Relaxed structures from a DFT study of a Si dangling bond (backed by two Si and one O) near the interface of HfO2/SiO2 on Si(001)

They can include metastable forms and reference structures, such as a clean host or a free molecule. Learned potentials proposed many of the starting structures, and made any amorphous part.

A reaction's end (H5Hf33O131Si122, net moment 1 μB), relaxed in r2SCAN:
291
Lattice="10.8885 0 0 0 10.8885 0 1.0762 -0.3654 37.9438" pbc="T T T"
O 2.855 2.728 0.147
O 8.316 8.109 0.2
Si 4.036 3.852 0.286
Si 9.463 9.261 0.263
Si 1.585 1.742 0.416
Si 1.982 7.024 0.382
Si 4.089 9.377 0.447
Si 7.201 6.965 0.493
Si 7.517 1.797 0.569
Si 9.184 3.58 0.607
Si 0.236 8.14 1.55
Si 2.811 0.061 1.616
Si 8.488 0.017 1.713
Si 5.677 2.776 1.652
Si 3.029 5.454 1.724
Si 5.64 8.188 1.747
Si 8.306 5.381 1.799
Si 0.1 2.766 1.86
Si 4.274 1.374 2.976
Si 9.78 6.789 3.005
Si 1.526 9.522 3.003
Si 7.036 9.575 3.047
Si 1.562 4.154 3.079
Si 4.339 6.797 3.132
Si 9.784 1.291 3.197
Si 6.926 4.098 3.162
Si 5.63 0.024 4.387
Si 2.929 2.732 4.381
Si 8.35 2.702 4.445
Si 0.215 5.487 4.447
Si 2.914 8.187 4.39
Si 8.401 8.164 4.374
Si 5.645 5.461 4.539
Si 0.255 10.833 4.499
Si 1.607 1.367 5.795
Si 6.981 1.36 5.789
Si 4.25 4.076 5.809
Si 9.734 4.087 5.782
Si 1.569 6.844 5.789
Si 7.056 6.832 5.811
Si 4.286 9.54 5.769
Si 9.733 9.494 5.803
Si 8.361 -0.006 7.123
Si 0.215 2.724 7.14
Si 5.637 2.727 7.147
Si 2.91 5.469 7.143
Si 5.662 8.188 7.146
Si 2.953 0.014 7.168
Si 8.393 5.447 7.171
Si 0.205 8.157 7.172
Si 4.315 1.376 8.534
Si 9.717 1.358 8.486
Si 1.562 4.112 8.502
Si 7 4.08 8.508
Si 4.294 6.806 8.503
Si 9.744 6.805 8.547
Si 1.57 9.526 8.509
Si 7.027 9.543 8.515
Si 11.057 -0.023 9.842
Si 2.956 2.782 9.849
Si 5.694 0.022 9.882
Si 8.348 2.705 9.864
Si 5.65 5.444 9.874
Si 11.098 5.441 9.897
Si 2.951 8.178 9.869
Si 8.368 8.175 9.891
Si 1.563 1.378 11.088
Si 9.684 4.082 11.211
Si 1.585 6.819 11.233
Si 6.99 6.814 11.239
Si 4.354 9.534 11.213
Si 7.028 1.357 11.302
Si 4.318 4.103 11.287
Si 9.707 9.535 11.282
Si 2.968 0.085 12.42
Si 11.062 2.654 12.449
Si 2.966 5.514 12.621
Si 8.34 5.459 12.594
Si 5.681 8.181 12.649
Si 11.111 8.173 12.596
Si 8.331 -0.04 12.713
Si 5.679 2.728 12.675
Si 1.53 4.04 13.728
Si 1.67 9.607 13.767
Si 9.787 1.324 13.946
Si 4.28 1.311 13.951
Si 9.735 6.814 13.952
Si 7.013 4.119 14.05
Si 4.254 6.918 14.067
Si 7.003 9.482 14.175
Si 2.625 2.519 15.087
Si 10.941 5.182 15.093
Si 0.56 0.184 15.187
Si 8.731 2.966 15.209
Si 3.279 8.772 15.244
Si 5.849 5.766 15.333
Si 5.095 10.4 15.262
Si 8.243 7.846 15.482
O 1.569 1.392 15.632
O 9.847 4.083 15.697
O 7.062 6.764 15.784
H 0.846 5.81 16.173
O 3.055 3.341 16.421
O 8.182 2.187 16.536
O 11.199 10.248 16.586
H 5.37 -0.054 16.662
O 5.106 5.419 16.741
O 2.489 8.652 16.71
O 8.912 8.103 16.968
Si 1.284 9.364 17.561
O 6.478 3.563 17.896
Si 7.86 2.727 18.029
Si 2.591 3.389 17.972
O 10.03 5.919 18
O 1.068 3.985 18.093
Si 5.314 4.657 18.144
Si 9.786 7.509 18.213
O 11.225 8.248 18.247
O 9.225 3.479 18.52
O 2.683 1.901 18.574
O 3.828 4.215 18.655
Si 10.502 4.504 18.664
O 1.966 10.267 18.717
O 7.44 1.518 18.99
O 5.949 5.581 19.312
Si 2.074 0.772 19.541
O 9.004 7.747 19.643
O 0.575 1.298 19.906
O 6.675 10.083 19.998
O 10.728 4.762 20.233
Si 7.539 0.558 20.273
O 9.137 0.276 20.445
Si 6.394 5.201 20.826
O 2.942 0.599 20.887
Si 10.397 1.051 21.069
O 7.838 4.543 21.094
Si 9.204 8.005 21.237
Hf 6.007 8.815 21.332
O 5.293 4.168 21.457
O 6.393 6.675 21.525
O 10.377 8.967 21.588
O 7.089 1.223 21.665
O 3.262 5.77 21.677
Hf 9.725 4.481 21.846
O 10.038 2.434 21.913
O 4.154 8.245 21.889
O 9.33 6.596 22.093
O 7.868 8.588 22.07
O 2.857 3.157 22.184
Si 3.896 4.378 22.211
O 1.557 7.709 22.161
O 11.047 0.295 22.349
Si 3.021 7.198 22.381
O 5.397 10.295 22.589
Hf 3.156 1.049 22.803
Hf 0.699 9.246 23.133
O 11.299 4.829 23.16
O 2.589 9.969 23.298
Hf 7.592 6.655 23.351
Hf 6.585 0.866 23.552
O 4.91 1.975 23.594
O 1.597 1.826 23.749
O 6.479 5.026 23.836
O 3.847 4.615 23.868
Hf 10.441 1.555 23.974
O 8.415 2 24.021
O 8.868 4.88 23.965
O 3.355 7.222 24.055
O 5.888 7.633 24.052
Hf 4.444 9.21 24.138
Hf 1.851 3.842 24.19
O 11.467 7.841 24.669
O 10.638 10.615 24.744
Hf 10.436 6.045 24.753
O 8.735 7.465 24.809
O 6.231 10.163 24.902
Hf 7.508 3.623 25.029
Hf 5.049 5.94 25
O 3.726 0.349 25.064
O 11.007 3.088 25.273
O 1.388 5.494 25.479
O 6.587 1.689 25.558
Hf 4.548 2.218 25.73
O 2.722 3.025 25.916
O 5.592 4.026 25.946
Hf 2.165 7.332 26.018
O 3.721 8.788 26.035
O 6.706 6.287 26.346
O 3.771 6.041 26.52
O 8.608 9.775 26.544
O 9.797 6.008 26.627
Hf 6.827 -0.233 26.769
Hf 8.306 7.596 26.808
Hf 10.528 10.435 26.798
O 1.464 0.789 26.863
O 7.997 3.774 26.922
O 1.287 9.136 26.873
Hf 3.03 10.488 26.913
O 9.926 1.466 27.038
Hf 0.949 2.73 27.178
O 4.69 0.912 27.362
O 6.476 8.841 27.568
Hf 6.516 4.937 27.92
O 9.984 7.953 28.039
O 1.954 6.917 28.069
O 7.267 1.146 28.203
O 10.392 3.928 28.217
O 2.245 3.814 28.335
Hf 8.877 2.51 28.379
O 4.909 3.695 28.485
Hf 3.393 5.491 28.506
O 8.038 6.179 28.573
Hf 9.974 5.871 28.774
O 5.234 6.423 28.875
O 2.811 9.701 28.865
O 10.63 10.349 28.877
Hf 0.853 8.526 28.977
Hf 5.592 1.881 29.22
O 0.928 1.889 29.347
O 7.306 3.479 29.42
Hf 5.769 8.374 29.416
O 5.401 10.519 29.675
O 3.717 1.521 29.911
O 11.115 6.953 30.121
Hf 2.357 2.999 30.221
O 9.283 1.885 30.278
O 7.449 8.308 30.299
O 2.905 5.151 30.388
Hf 3.585 10.376 30.541
Hf 10.904 0.514 30.581
O 9.547 4.688 30.759
O 0.97 9.403 30.869
O 4.464 8.533 30.974
O 5.867 2.47 31.254
Hf 7.945 3.237 31.399
O 1.911 0.931 31.612
O 1.071 3.727 31.669
Si 7.787 8.401 31.875
Si 10.595 4.541 31.974
O 3.537 3.429 32.061
O 7.052 4.878 32.097
O 9.254 7.872 32.131
Hf 11.253 7.906 32.148
O 9.903 0.095 32.295
O 2.429 7.264 32.31
O 7.488 9.922 32.36
Si 4.83 2.599 32.513
Hf 2.55 5.252 32.468
O 7.831 1.701 32.644
O 11.255 5.852 32.635
O 6.607 7.536 32.645
O 3.099 9.857 32.672
Si 8.431 0.243 32.93
O 4.225 1.125 32.881
Si 2.702 0.499 32.991
O 4.742 6.012 32.992
O 9.772 3.619 33.074
Si 6.393 5.943 33.078
Hf 4.124 8.049 33.068
O 5.438 3.301 33.858
O 11.19 8.731 33.954
H 6.277 9.717 34.208
O 1.897 0.8 34.325
O 2.424 5.182 34.435
O 5.406 9.335 34.407
O 7.174 5.85 34.51
O 8.203 0.051 34.558
Si 9.978 3.456 34.73
O 3.349 7.617 34.87
O 11.496 2.904 35.093
O 8.789 2.504 35.243
O 9.225 7.483 35.244
O 3.476 2.54 35.346
O 9.614 4.918 35.301
Si 5.1 2.799 35.383
Si 10.735 8.132 35.368
H 5.27 9.333 35.364
O 6.185 1.566 35.544
Si 1.94 1.972 35.451
Si 8.465 6.069 35.477
Si 2.393 6.432 35.454
Si 7.802 1.256 35.568
O 11.765 6.944 35.744
O 5.433 3.805 36.627
O 10.799 9.215 36.613
O 1.847 1.277 36.916
O 2.824 5.871 36.925
O 7.843 6.002 36.979
O 8.159 0.788 37.062
H 10.748 3.638 37.224
O 4.086 7.872 37.911

A reaction's end (H5Hf33O131Si122, net moment 1 μB), relaxed in r2SCAN:
291
Lattice="10.8885 0 0 0 10.8885 0 1.0762 -0.3654 37.9438" pbc="T T T"
O 2.858 2.719 0.139
O 8.364 8.038 0.174
Si 4.027 3.854 0.283
Si 9.455 9.243 0.253
Si 1.595 1.718 0.401
Si 2.007 7.044 0.371
Si 4.14 9.357 0.419
Si 7.539 1.915 0.517
Si 7.209 6.941 0.492
Si 9.232 3.638 0.573
H 6.961 10.539 0.865
Si 0.25 8.151 1.542
Si 2.835 0.029 1.59
Si 8.318 10.825 1.617
Si 5.684 2.791 1.65
Si 3.009 5.444 1.72
Si 0.087 2.727 1.842
Si 8.314 5.378 1.817
Si 5.65 8.155 1.77
Si 4.292 1.345 2.956
Si 9.803 6.781 3.006
Si 1.536 9.525 2.995
Si 1.558 4.113 3.069
Si 4.333 6.771 3.133
Si 7.047 9.473 3.14
Si 9.717 1.274 3.165
Si 6.927 4.095 3.17
Si 5.633 -0.007 4.392
Si 2.941 2.701 4.367
Si 8.332 2.687 4.448
Si 0.221 5.455 4.44
Si 8.433 8.106 4.435
Si 2.909 8.17 4.386
Si 5.636 5.444 4.546
Si 0.221 10.818 4.464
Si 1.591 1.344 5.77
Si 6.978 1.333 5.792
Si 4.249 4.047 5.808
Si 9.732 4.065 5.778
Si 1.571 6.818 5.784
Si 7.053 6.791 5.836
Si 4.281 9.516 5.771
Si 9.748 9.477 5.819
Si 8.363 -0.028 7.126
Si 0.215 2.703 7.132
Si 5.633 2.7 7.149
Si 2.912 5.445 7.139
Si 5.66 8.168 7.15
Si 2.937 -0.008 7.157
Si 8.391 5.409 7.184
Si 0.216 8.132 7.176
Si 9.72 1.337 8.485
Si 4.304 1.352 8.527
Si 6.997 4.046 8.516
Si 1.56 4.091 8.497
Si 4.295 6.782 8.502
Si 9.743 6.782 8.546
Si 1.574 9.501 8.513
Si 7.027 9.523 8.516
Si 11.058 -0.046 9.84
Si 2.953 2.761 9.846
Si 5.689 0.003 9.877
Si 8.349 2.677 9.867
Si 5.649 5.42 9.874
Si 11.098 5.419 9.895
Si 2.955 8.155 9.87
Si 8.368 8.153 9.89
Si 1.562 1.356 11.086
Si 9.683 4.061 11.208
Si 1.585 6.798 11.23
Si 6.989 6.792 11.237
Si 4.354 9.514 11.212
Si 7.025 1.333 11.3
Si 4.316 4.081 11.285
Si 9.706 9.514 11.28
Si 2.967 0.064 12.418
Si 11.061 2.634 12.446
Si 8.34 5.439 12.591
Si 2.966 5.494 12.618
Si 5.681 8.162 12.645
Si 11.111 8.152 12.594
Si 8.329 -0.062 12.711
Si 5.678 2.707 12.672
Si 1.529 4.02 13.723
Si 1.668 9.588 13.766
Si 4.28 1.292 13.949
Si 9.785 1.305 13.943
Si 9.734 6.795 13.948
Si 7.012 4.101 14.047
Si 4.252 6.902 14.061
Si 7.002 9.461 14.172
Si 2.624 2.501 15.082
Si 10.941 5.163 15.088
Si 0.558 0.168 15.184
Si 8.73 2.949 15.205
Si 3.278 8.755 15.242
Si 5.848 5.751 15.325
Si 5.095 10.381 15.26
Si 8.241 7.828 15.475
O 1.569 1.374 15.63
O 9.847 4.064 15.695
O 7.063 6.744 15.784
H 0.847 5.79 16.168
O 3.055 3.326 16.415
O 8.181 2.173 16.535
O 11.199 10.233 16.585
H 5.371 -0.075 16.661
O 5.096 5.408 16.731
O 2.491 8.639 16.71
O 8.912 8.093 16.96
Si 1.285 9.351 17.558
O 6.479 3.563 17.887
Si 7.856 2.721 18.023
Si 2.59 3.377 17.965
O 10.026 5.908 17.991
O 1.066 3.973 18.088
Si 5.309 4.651 18.133
Si 9.785 7.498 18.204
O 11.225 8.234 18.245
O 9.223 3.469 18.518
O 2.681 1.89 18.568
O 3.825 4.204 18.649
Si 10.5 4.495 18.654
O 1.962 10.254 18.717
O 7.427 1.518 18.987
O 5.941 5.58 19.3
Si 2.069 0.763 19.535
O 9 7.74 19.633
O 0.57 1.293 19.896
O 6.666 10.083 19.993
O 10.726 4.759 20.223
Si 7.531 0.557 20.267
O 9.13 0.275 20.435
Si 6.386 5.203 20.814
O 2.935 0.596 20.884
Si 10.389 1.051 21.058
O 7.831 4.548 21.085
Si 9.2 8.005 21.226
Hf 5.998 8.816 21.326
O 5.285 4.17 21.446
O 6.383 6.678 21.512
O 10.37 8.97 21.578
O 7.085 1.22 21.662
O 3.254 5.775 21.667
Hf 9.719 4.482 21.832
O 10.03 2.435 21.901
O 4.142 8.25 21.877
O 9.327 6.598 22.085
O 7.862 8.586 22.058
O 2.851 3.16 22.174
Si 3.889 4.383 22.199
O 1.547 7.711 22.154
O 11.037 0.297 22.341
Si 3.012 7.203 22.371
O 5.389 10.298 22.585
Hf 3.15 1.053 22.796
O 11.292 4.832 23.148
Hf 0.69 9.252 23.123
Hf 7.585 6.657 23.335
O 2.581 9.973 23.293
Hf 6.579 0.867 23.547
O 4.906 1.981 23.589
O 1.588 1.83 23.736
O 6.47 5.03 23.822
O 3.839 4.621 23.856
Hf 10.433 1.558 23.961
O 8.408 2.004 24.012
O 8.86 4.885 23.954
O 3.347 7.229 24.046
O 5.879 7.64 24.034
Hf 4.435 9.215 24.131
Hf 1.844 3.846 24.176
Hf 10.429 6.053 24.734
O 11.46 7.849 24.661
O 10.632 10.621 24.736
O 8.729 7.476 24.788
O 6.217 10.167 24.902
Hf 7.503 3.629 25.014
Hf 5.04 5.947 24.984
O 3.715 0.359 25.056
O 10.999 3.093 25.26
O 1.379 5.501 25.467
O 6.581 1.693 25.553
Hf 4.542 2.223 25.723
O 2.716 3.03 25.901
O 5.587 4.035 25.933
Hf 2.154 7.339 26.009
O 3.714 8.794 26.032
O 6.697 6.298 26.323
O 3.759 6.048 26.506
O 8.599 9.795 26.524
O 9.789 6.019 26.608
Hf 6.815 -0.222 26.766
O 1.453 0.797 26.848
Hf 8.296 7.612 26.784
Hf 10.519 10.441 26.79
O 7.995 3.783 26.906
O 1.28 9.143 26.867
Hf 3.018 10.497 26.904
O 9.922 1.475 27.035
Hf 0.939 2.737 27.159
O 4.689 0.912 27.353
O 6.495 8.838 27.564
Hf 6.509 4.942 27.892
O 9.974 7.973 28.015
O 1.941 6.926 28.067
O 7.266 1.157 28.197
O 10.39 3.939 28.2
O 2.242 3.819 28.316
Hf 8.876 2.521 28.376
O 4.904 3.693 28.457
Hf 3.379 5.499 28.49
O 8.024 6.199 28.546
Hf 9.957 5.882 28.747
O 5.224 6.414 28.848
O 2.775 9.74 28.864
O 10.621 10.359 28.874
Hf 0.837 8.538 28.975
Hf 5.596 1.903 29.207
O 0.93 1.893 29.341
O 7.299 3.498 29.403
Hf 5.763 8.353 29.396
O 5.407 10.51 29.662
O 3.728 1.531 29.898
O 11.068 6.968 30.111
Hf 2.36 3 30.196
O 9.284 1.912 30.271
O 2.904 5.147 30.376
O 7.379 8.229 30.375
Hf 3.601 10.385 30.521
Hf 10.903 0.52 30.58
O 9.536 4.702 30.727
O 4.405 8.499 30.898
O 0.932 9.392 30.882
O 5.852 2.531 31.239
Hf 7.929 3.278 31.39
O 1.944 0.889 31.602
O 1.056 3.722 31.64
Si 10.581 4.542 31.941
Si 7.712 8.428 31.943
O 3.502 3.415 32.059
O 7.069 4.957 32.073
Hf 11.167 7.902 32.138
O 9.175 7.869 32.198
O 9.884 0.116 32.269
O 2.397 7.249 32.263
O 7.465 9.977 32.317
Si 4.828 2.633 32.51
Hf 2.518 5.221 32.453
O 7.813 1.736 32.621
O 11.24 5.848 32.611
O 3.209 9.87 32.701
O 6.504 7.615 32.764
Si 8.413 0.275 32.913
O 4.255 1.153 32.889
O 4.719 5.976 32.943
Si 2.744 0.508 32.991
O 9.764 3.631 33.046
Hf 4.055 7.988 32.977
Si 6.37 5.963 33.094
O 5.425 3.361 33.842
O 11.183 8.74 33.933
O 1.913 0.808 34.307
O 2.428 5.216 34.416
O 8.276 0.112 34.541
O 7.175 5.847 34.509
Si 9.989 3.488 34.705
O 3.393 7.636 34.82
O 11.502 2.914 35.062
O 8.778 2.578 35.223
O 9.23 7.495 35.244
O 3.475 2.567 35.326
O 9.649 4.959 35.263
Si 1.946 1.982 35.435
Si 5.099 2.831 35.367
Si 2.423 6.468 35.438
Si 10.735 8.15 35.359
Si 7.809 1.312 35.515
O 6.196 1.612 35.487
Si 8.472 6.08 35.472
O 11.8 6.987 35.722
O 5.425 3.818 36.626
O 10.791 9.226 36.606
O 1.851 1.286 36.897
O 2.852 5.902 36.903
O 8.146 0.872 37.029
O 7.859 5.972 36.975
O 5.902 9.549 36.981
H 6.705 10.075 37.085
H 10.817 3.745 37.213
O 4.134 7.864 37.902

A reaction's end (H5Hf33O131Si122, net moment 1 μB), relaxed in HSE06:
291
Lattice="10.8885 0 0 0 10.8885 0 1.0762 -0.3654 37.9438" pbc="T T T"
O 2.845 2.709 0.164
O 8.31 8.104 0.217
Si 4.029 3.824 0.294
Si 9.457 9.252 0.266
Si 1.576 1.723 0.428
Si 1.982 7.033 0.38
Si 7.189 6.967 0.497
Si 4.085 9.382 0.461
Si 7.503 1.795 0.596
Si 9.164 3.571 0.635
Si 2.799 0.051 1.635
Si 0.229 8.134 1.553
Si 8.478 0.004 1.715
Si 5.662 2.766 1.674
Si 3.02 5.446 1.713
Si 8.287 5.381 1.808
Si 5.627 8.181 1.755
Si 0.089 2.755 1.865
Si 4.259 1.365 2.988
Si 9.77 6.784 3.003
Si 1.51 9.516 3.009
Si 7.026 9.566 3.049
Si 1.554 4.149 3.072
Si 4.329 6.784 3.13
Si 9.772 1.28 3.197
Si 6.911 4.096 3.169
Si 5.619 0.015 4.386
Si 2.915 2.729 4.379
Si 8.338 2.696 4.438
Si 0.204 5.479 4.439
Si 2.903 8.177 4.382
Si 8.391 8.157 4.371
Si 5.629 5.455 4.543
Si 0.24 10.825 4.501
Si 1.594 1.362 5.788
Si 6.969 1.354 5.78
Si 4.236 4.069 5.806
Si 9.723 4.081 5.771
Si 1.557 6.837 5.779
Si 7.045 6.827 5.804
Si 4.274 9.53 5.761
Si 9.718 9.487 5.799
Si 8.348 -0.011 7.112
Si 0.202 2.719 7.128
Si 5.625 2.72 7.136
Si 2.896 5.464 7.132
Si 5.65 8.182 7.135
Si 2.941 0.008 7.154
Si 8.383 5.44 7.157
Si 11.083 8.149 7.159
Si 4.303 1.369 8.519
Si 9.704 1.353 8.47
Si 1.549 4.107 8.486
Si 6.989 4.074 8.491
Si 4.282 6.801 8.486
Si 9.733 6.798 8.531
Si 1.56 9.52 8.492
Si 7.015 9.539 8.5
Si 11.046 -0.029 9.819
Si 8.336 2.7 9.844
Si 2.944 2.778 9.828
Si 2.941 8.174 9.849
Si 5.683 0.017 9.863
Si 5.638 5.438 9.851
Si 11.088 5.435 9.878
Si 8.357 8.169 9.868
Si 1.551 1.372 11.061
Si 9.673 4.077 11.186
Si 1.575 6.815 11.208
Si 6.977 6.809 11.21
Si 4.343 9.528 11.191
Si 7.016 1.352 11.278
Si 4.306 4.099 11.262
Si 9.696 9.53 11.255
Si 2.958 0.081 12.39
Si 11.05 2.647 12.418
Si 5.666 2.724 12.645
Si 2.958 5.512 12.592
Si 8.328 5.457 12.561
Si 5.672 8.174 12.621
Si 11.1 8.169 12.565
Si 8.32 -0.047 12.683
Si 1.521 4.036 13.69
Si 1.66 9.602 13.732
Si 4.269 1.307 13.918
Si 9.775 1.317 13.913
Si 9.721 6.812 13.915
Si 7.002 4.118 14.012
Si 4.247 6.914 14.039
Si 6.995 9.472 14.14
Si 2.613 2.516 15.049
Si 10.925 5.175 15.047
Si 0.552 0.182 15.147
Si 8.715 2.963 15.168
Si 3.273 8.772 15.204
Si 5.088 10.393 15.217
Si 5.847 5.763 15.302
Si 8.236 7.842 15.451
O 1.556 1.391 15.58
O 9.83 4.08 15.642
O 7.055 6.763 15.746
H 0.822 5.796 16.135
O 3.033 3.334 16.388
O 8.166 2.194 16.499
O 11.202 10.252 16.549
H 5.364 -0.067 16.618
O 5.117 5.405 16.712
O 2.491 8.662 16.672
O 8.907 8.096 16.936
Si 1.286 9.371 17.521
Si 2.577 3.391 17.938
O 6.467 3.547 17.885
Si 7.856 2.725 17.995
O 10.037 5.929 17.981
O 1.061 3.995 18.069
Si 5.308 4.647 18.116
Si 9.788 7.516 18.181
O 11.224 8.257 18.204
O 2.659 1.908 18.547
O 9.215 3.492 18.472
O 3.819 4.211 18.613
Si 10.494 4.508 18.635
O 1.963 10.271 18.681
O 7.461 1.512 18.958
O 5.937 5.566 19.291
Si 2.061 0.773 19.509
O 9.018 7.76 19.616
O 11.447 1.28 19.881
O 6.666 10.088 19.968
Si 7.532 0.558 20.245
O 10.703 4.744 20.207
O 9.125 0.27 20.439
Si 6.375 5.197 20.808
O 2.928 0.611 20.855
Si 10.388 1.044 21.05
O 7.815 4.544 21.09
Si 9.196 7.998 21.214
Hf 5.996 8.811 21.292
O 5.271 4.175 21.443
O 6.37 6.672 21.5
O 7.072 1.222 21.633
O 10.357 8.957 21.603
O 3.247 5.779 21.67
Hf 9.708 4.478 21.825
O 10.031 2.427 21.892
O 4.153 8.247 21.88
O 7.851 8.57 22.031
O 9.312 6.587 22.062
O 1.558 7.725 22.145
O 2.843 3.17 22.175
Si 3.88 4.389 22.201
O 11.042 0.294 22.329
Si 3.016 7.208 22.37
O 5.415 10.275 22.57
Hf 3.13 1.057 22.77
O 11.271 4.821 23.149
Hf 0.696 9.252 23.122
Hf 7.575 6.652 23.324
O 2.591 9.979 23.275
Hf 6.575 0.868 23.521
O 4.886 1.956 23.565
O 1.581 1.837 23.721
O 6.469 5.028 23.832
Hf 10.432 1.565 23.946
O 3.836 4.62 23.854
O 8.85 4.883 23.945
O 8.402 2.007 24.001
O 3.348 7.229 24.041
O 5.879 7.624 24.046
Hf 4.443 9.213 24.119
Hf 1.836 3.848 24.179
Hf 10.418 6.048 24.734
O 11.455 7.843 24.653
O 10.629 10.63 24.724
O 8.719 7.451 24.789
O 6.222 10.174 24.886
Hf 7.493 3.627 25.021
Hf 5.041 5.936 24.996
O 3.714 0.348 25.058
O 10.999 3.081 25.26
O 6.569 1.698 25.523
O 1.371 5.502 25.455
Hf 4.531 2.211 25.699
O 2.708 3.024 25.895
O 5.577 4.024 25.936
Hf 2.157 7.334 26.002
O 3.705 8.793 26.013
O 6.692 6.287 26.346
O 3.757 6.046 26.51
O 8.606 9.771 26.527
O 9.778 6.009 26.611
Hf 6.827 -0.23 26.748
Hf 8.3 7.59 26.792
Hf 10.526 10.446 26.776
O 1.455 0.789 26.852
O 7.973 3.775 26.919
O 1.279 9.138 26.858
Hf 3.022 10.488 26.902
O 9.919 1.471 27.036
Hf 0.938 2.729 27.168
O 4.678 0.927 27.344
O 6.474 8.857 27.566
Hf 6.507 4.945 27.921
O 9.977 7.938 28.025
O 1.948 6.92 28.05
O 7.249 1.153 28.18
O 10.376 3.929 28.206
O 2.235 3.818 28.323
Hf 8.861 2.515 28.368
O 4.904 3.715 28.495
Hf 3.387 5.494 28.499
O 8.029 6.187 28.568
Hf 9.966 5.875 28.758
O 5.221 6.442 28.87
O 2.806 9.701 28.852
O 10.625 10.34 28.851
Hf 0.845 8.522 28.955
Hf 5.577 1.88 29.207
O 0.921 1.893 29.333
O 7.294 3.471 29.421
Hf 5.77 8.395 29.416
O 5.38 10.527 29.658
O 3.706 1.524 29.904
O 11.11 6.949 30.1
Hf 2.348 3.004 30.209
O 9.269 1.87 30.257
O 7.453 8.381 30.3
O 2.89 5.139 30.377
Hf 10.892 0.51 30.548
Hf 3.566 10.379 30.533
O 9.54 4.661 30.778
O 0.962 9.398 30.843
O 4.466 8.557 30.975
O 5.861 2.442 31.256
Hf 7.937 3.222 31.396
O 1.891 0.928 31.594
O 1.072 3.721 31.67
Si 7.809 8.394 31.87
O 3.54 3.43 32.045
Si 10.595 4.528 31.985
O 7.039 4.846 32.116
O 9.27 7.861 32.097
Hf 11.264 7.902 32.135
O 9.912 0.074 32.265
O 2.428 7.255 32.285
O 7.511 9.893 32.447
Si 4.816 2.584 32.505
Hf 2.545 5.246 32.461
O 7.849 1.679 32.633
O 11.262 5.846 32.616
O 6.636 7.51 32.609
O 3.057 9.855 32.663
Si 8.473 0.242 32.95
O 4.191 1.117 32.867
Si 2.666 0.497 32.976
O 4.753 6.027 33
O 9.794 3.616 33.102
Si 6.401 5.937 33.079
Hf 4.106 8.047 33.068
H 6.306 9.693 33.702
O 5.419 3.266 33.858
O 11.178 8.715 33.946
O 5.494 9.401 34.172
O 1.873 0.807 34.313
O 2.427 5.198 34.426
O 7.183 5.855 34.508
O 8.304 0.086 34.577
Si 9.981 3.465 34.758
O 3.334 7.634 34.856
H 5.301 10.027 34.875
O 11.493 2.898 35.13
O 9.225 7.483 35.249
O 8.772 2.539 35.267
O 9.618 4.929 35.316
O 3.477 2.499 35.356
Si 5.1 2.756 35.381
Si 2.393 6.444 35.449
Si 10.732 8.128 35.367
O 6.189 1.514 35.506
Si 1.933 1.953 35.465
Si 8.464 6.075 35.485
Si 7.823 1.262 35.576
O 11.767 6.947 35.739
O 5.446 3.742 36.632
O 10.796 9.203 36.618
O 1.851 1.247 36.921
O 2.831 5.891 36.917
O 7.837 6.008 36.982
O 8.144 0.816 37.08
H 10.71 3.62 37.244
O 4.08 7.883 37.928
